Relaxed structures: P63/mmc SrCuAs(10-10) on F-43m GaSb(100)

2 cells of SrCuAs(10-10) on 4 of GaSb(100), with [1-210] along [01-1]; the film is strained by +1.8% and +1.5% in the plane and −0.7% along its normal. The learned potential PET-MAD placed the film on the substrate, for up to three pairs of terminations. DFT then relaxed up to 6 Å on each side of the interface, with the rest of the substrate held and the rest of the film rigid, and the same atoms of each slab alone.

The interface (24 As, 24 Cu, 32 Ga, 32 Sb and 24 Sr atoms), relaxed in r2SCAN+rVV10:
136
Lattice="0 8.6404 0 -8.6404 0 0 0 0 60.48" pbc="T T F"
Ga -8.632 -0.001 7.566
Ga -4.312 4.32 7.566
Sb -6.141 0 7.681
Sb -2.484 0.003 7.685
Sb -6.805 4.323 7.685
Sb -1.821 4.32 7.681
Ga -6.482 2.159 9.288
Ga -2.161 2.16 9.291
Ga -6.481 6.48 9.291
Ga -2.162 6.48 9.288
Sb -4.321 2.171 10.862
Sb 0 2.151 10.862
Sb -4.32 6.472 10.862
Sb -0.001 6.491 10.862
Ga -4.32 0 12.381
Ga 0 0 12.381
Ga -4.32 4.32 12.381
Ga 0 4.32 12.381
Sb -6.48 0 13.909
Sb -2.16 0 13.909
Sb -6.48 4.32 13.909
Sb -2.16 4.32 13.909
Ga -6.48 2.16 15.436
Ga -2.16 2.16 15.436
Ga -6.48 6.48 15.436
Ga -2.16 6.48 15.436
Sb -4.32 2.16 16.963
Sb 0 2.16 16.963
Sb -4.32 6.48 16.963
Sb 0 6.48 16.963
Ga -4.32 0 18.491
Ga 0 0 18.491
Ga -4.32 4.32 18.491
Ga 0 4.32 18.491
Sb -6.48 0 20.018
Sb -2.16 0 20.018
Sb -6.48 4.32 20.018
Sb -2.16 4.32 20.018
Ga -6.48 2.16 21.546
Ga -2.16 2.16 21.546
Ga -6.48 6.48 21.546
Ga -2.16 6.48 21.546
Sb -4.32 2.16 23.073
Sb 0 2.16 23.073
Sb -4.32 6.48 23.073
Sb 0 6.48 23.073
Ga -4.32 0 24.601
Ga 0 0 24.601
Ga -4.32 4.32 24.601
Ga 0 4.32 24.601
Sb -2.141 4.26 26.048
Sb -2.179 8.581 26.048
Sb -6.466 0.009 26.212
Sb -6.495 4.329 26.212
Ga -2.198 2.09 27.508
Ga -2.121 6.41 27.507
Ga -6.474 2.173 27.804
Ga -6.486 6.493 27.804
Sb -0.247 1.881 29.281
Sb -4.059 2.614 29.313
Sb -4.072 6.205 29.281
Sb -0.259 6.929 29.314
Ga -4.492 0.069 29.939
Ga -8.469 4.384 29.941
Cu -6.445 1.974 30.332
Cu -6.512 6.293 30.334
As -6.628 4.153 31.625
As -6.329 8.473 31.625
Sr -0.049 1.99 32.695
Sr -4.278 2.084 32.747
Sr -4.266 6.311 32.694
Sr -0.038 6.404 32.746
As -2.158 4.2 33.911
As -2.157 8.52 33.911
Cu -6.536 4.208 34.025
Cu -6.419 8.529 34.025
As -6.479 2.046 35.15
Cu -2.153 2.04 35.139
As -6.476 6.366 35.149
Cu -2.161 6.361 35.139
Sr -4.301 4.204 36.365
Sr -0.03 4.201 36.37
Sr -4.284 8.521 36.37
Sr -0.013 8.524 36.365
Cu -6.477 2.043 37.581
As -2.157 2.043 37.581
Cu -6.477 6.363 37.581
As -2.157 6.363 37.581
As -6.478 4.203 38.792
Cu -2.157 4.203 38.792
As -6.478 8.524 38.792
Cu -2.157 8.523 38.792
Sr -8.637 2.043 40.011
Sr -4.317 2.043 40.011
Sr -8.637 6.363 40.011
Sr -4.317 6.363 40.011
Cu -6.477 4.203 41.23
As -2.157 4.203 41.231
Cu -6.477 8.523 41.23
As -2.157 8.524 41.231
As -6.478 2.043 42.442
Cu -2.157 2.043 42.442
As -6.478 6.363 42.442
Cu -2.157 6.363 42.442
Sr -8.637 4.203 43.661
Sr -4.317 4.203 43.661
Sr -8.637 8.523 43.661
Sr -4.317 8.523 43.661
Cu -6.477 2.043 44.88
As -2.157 2.043 44.881
Cu -6.477 6.363 44.88
As -2.157 6.363 44.881
As -6.478 4.203 46.091
Cu -2.157 4.203 46.092
As -6.478 8.524 46.091
Cu -2.157 8.523 46.092
Sr -8.637 2.043 47.311
Sr -4.317 2.043 47.31
Sr -8.637 6.363 47.311
Sr -4.317 6.363 47.31
Cu -6.48 4.202 48.526
As -2.156 4.206 48.53
Cu -6.48 8.522 48.526
As -2.156 8.526 48.53
Cu -2.158 2.047 49.726
Cu -2.158 6.367 49.726
As -6.477 2.042 49.784
As -6.477 6.362 49.784
Sr -8.618 4.203 50.883
Sr -4.338 4.2 50.88
Sr -8.618 8.523 50.883
Sr -4.338 8.521 50.88
As -2.15 2.044 52.154
As -2.15 6.364 52.154
Cu -2.157 4.204 52.945
Cu -2.157 8.524 52.945

The strained slab of P63/mmc SrCuAs(10-10) alone (24 As, 24 Cu and 24 Sr atoms), relaxed in r2SCAN+rVV10:
72
Lattice="0 8.6404 0 -8.6404 0 0 0 0 35.84" pbc="T T F"
Cu -6.478 2.035 6.813
Cu -6.478 6.355 6.813
As -6.478 4.195 7.6
As -6.479 8.515 7.6
Sr -4.306 2.033 8.859
Sr -0.008 2.032 8.86
Sr -4.307 6.353 8.859
Sr -0.008 6.353 8.86
Cu -6.477 4.193 10.026
As -2.157 4.192 9.985
Cu -6.477 8.513 10.026
As -2.158 8.512 9.985
As -6.476 2.033 11.234
Cu -2.157 2.032 11.229
As -6.477 6.353 11.235
Cu -2.156 6.352 11.229
Sr -4.309 4.192 12.445
Sr -0.004 4.192 12.445
Sr -4.308 8.513 12.445
Sr -0.004 8.512 12.445
Cu -6.476 2.032 13.66
As -2.156 2.032 13.661
Cu -6.476 6.352 13.66
As -2.156 6.352 13.661
As -6.476 4.192 14.871
Cu -2.156 4.192 14.871
As -6.476 8.512 14.871
Cu -2.156 8.512 14.871
Sr -8.636 2.032 16.09
Sr -4.316 2.032 16.09
Sr -8.636 6.352 16.09
Sr -4.316 6.352 16.09
Cu -6.476 4.192 17.309
As -2.156 4.192 17.31
Cu -6.476 8.512 17.309
As -2.156 8.512 17.31
As -6.476 2.032 18.52
Cu -2.156 2.032 18.521
As -6.476 6.352 18.52
Cu -2.156 6.352 18.521
Sr -8.636 4.192 19.74
Sr -4.316 4.192 19.74
Sr -8.636 8.512 19.74
Sr -4.316 8.512 19.74
Cu -6.476 2.032 20.959
As -2.156 2.032 20.96
Cu -6.476 6.352 20.959
As -2.156 6.352 20.96
As -6.476 4.192 22.17
Cu -2.156 4.192 22.171
As -6.476 8.512 22.17
Cu -2.156 8.512 22.171
Sr -8.636 2.032 23.39
Sr -4.316 2.032 23.389
Sr -8.636 6.352 23.39
Sr -4.316 6.352 23.389
Cu -6.479 4.19 24.605
As -2.155 4.194 24.609
Cu -6.479 8.511 24.605
As -2.155 8.515 24.609
Cu -2.156 2.036 25.805
Cu -2.156 6.356 25.805
As -6.475 2.031 25.863
As -6.475 6.351 25.863
Sr -8.617 4.192 26.962
Sr -4.337 4.189 26.959
Sr -8.617 8.512 26.962
Sr -4.337 8.509 26.959
As -2.149 2.033 28.233
As -2.149 6.353 28.233
Cu -2.155 4.192 29.024
Cu -2.155 8.513 29.024

The interface (24 As, 24 Cu, 32 Ga, 32 Sb and 24 Sr atoms), relaxed in r2SCAN+rVV10:
136
Lattice="0 8.6404 0 -8.6404 0 0 0 0 60.48" pbc="T T F"
Sb -2.249 0.001 6.667
Sb -6.569 4.321 6.667
Ga -2.153 1.584 8.655
Ga -6.476 2.728 8.652
Ga -6.473 5.904 8.655
Ga -2.156 7.048 8.652
Sb -8.637 2.159 10.075
Sb -4.316 2.17 10.072
Sb -8.636 6.491 10.072
Sb -4.317 6.479 10.075
Ga -8.618 0.004 11.627
Ga -4.343 0.006 11.616
Ga -4.298 4.324 11.627
Ga -0.023 4.326 11.616
Sb -6.48 0 13.156
Sb -2.16 0 13.156
Sb -6.48 4.32 13.156
Sb -2.16 4.32 13.156
Ga -6.48 2.16 14.683
Ga -2.16 2.16 14.683
Ga -6.48 6.48 14.683
Ga -2.16 6.48 14.683
Sb -4.32 2.16 16.21
Sb 0 2.16 16.21
Sb -4.32 6.48 16.21
Sb 0 6.48 16.21
Ga -4.32 0 17.738
Ga 0 0 17.738
Ga -4.32 4.32 17.738
Ga 0 4.32 17.738
Sb -6.48 0 19.265
Sb -2.16 0 19.265
Sb -6.48 4.32 19.265
Sb -2.16 4.32 19.265
Ga -6.48 2.16 20.793
Ga -2.16 2.16 20.793
Ga -6.48 6.48 20.793
Ga -2.16 6.48 20.793
Sb -4.32 2.16 22.32
Sb 0 2.16 22.32
Sb -4.32 6.48 22.32
Sb 0 6.48 22.32
Ga -4.32 0 23.848
Ga 0 0 23.848
Ga -4.32 4.32 23.848
Ga 0 4.32 23.848
Sb -6.48 0 25.375
Sb -2.16 0 25.375
Sb -6.48 4.32 25.375
Sb -2.16 4.32 25.375
Ga -2.15 2.142 26.91
Ga -6.518 2.173 26.909
Ga -6.502 6.479 26.907
Ga -2.166 6.491 26.91
Sb -4.356 1.887 28.392
Sb -4.328 6.683 28.392
Sb -0.035 2.308 28.529
Sb -0.001 6.385 28.535
Ga -4.104 4.285 29.31
Ga -8.002 0.075 29.75
Ga -0.663 4.394 30.353
Ga -3.144 7.762 30.726
Sb -5.662 0.727 30.781
Cu -7.821 2.409 31.218
Cu -8.115 6.699 31.258
Sb -3.036 4.525 31.621
As -7.711 4.588 32.38
As -8.159 0.204 32.456
Sr -5.662 6.818 33.481
Sr -1.49 2.41 33.591
Sr -5.638 2.498 33.583
Sr -1.561 6.711 33.645
As -3.627 0.291 34.826
Cu -7.963 4.597 34.814
Cu -7.945 0.264 34.895
As -3.683 4.631 34.956
As -7.933 2.443 35.994
As -7.924 6.742 35.994
Cu -3.628 2.438 36.054
Cu -3.659 6.798 36.063
Sr -5.767 0.288 37.247
Sr -1.487 0.283 37.251
Sr -5.795 4.609 37.267
Sr -1.484 4.605 37.257
Cu -7.942 2.446 38.473
As -3.622 2.446 38.474
Cu -7.942 6.766 38.473
As -3.622 6.767 38.474
As -7.943 0.286 39.684
Cu -3.622 0.286 39.685
As -7.943 4.607 39.684
Cu -3.622 4.606 39.685
Sr -5.782 2.446 40.903
Sr -1.462 2.446 40.904
Sr -5.782 6.766 40.903
Sr -1.462 6.766 40.904
Cu -7.942 0.286 42.122
As -3.622 0.286 42.123
Cu -7.942 4.606 42.122
As -3.622 4.606 42.123
As -7.943 2.446 43.334
Cu -3.622 2.446 43.334
As -7.943 6.767 43.334
Cu -3.622 6.766 43.334
Sr -5.782 0.286 44.553
Sr -1.462 0.286 44.553
Sr -5.782 4.606 44.553
Sr -1.462 4.606 44.553
Cu -7.942 2.446 45.772
As -3.622 2.446 45.773
Cu -7.942 6.766 45.772
As -3.622 6.767 45.773
As -7.943 0.286 46.983
Cu -3.622 0.286 46.984
As -7.943 4.607 46.983
Cu -3.622 4.606 46.984
Sr -5.782 2.446 48.203
Sr -1.462 2.446 48.203
Sr -5.782 6.766 48.203
Sr -1.462 6.766 48.203
Cu -7.945 0.284 49.419
As -3.622 0.289 49.422
Cu -7.945 4.605 49.419
As -3.622 4.609 49.422
Cu -3.623 2.45 50.618
Cu -3.623 6.771 50.618
As -7.942 2.445 50.676
As -7.942 6.766 50.676
Sr -5.804 0.283 51.772
Sr -1.443 0.286 51.775
Sr -5.804 4.604 51.772
Sr -1.443 4.606 51.775
As -3.615 2.447 53.046
As -3.615 6.767 53.046
Cu -3.622 0.287 53.837
Cu -3.622 4.607 53.837
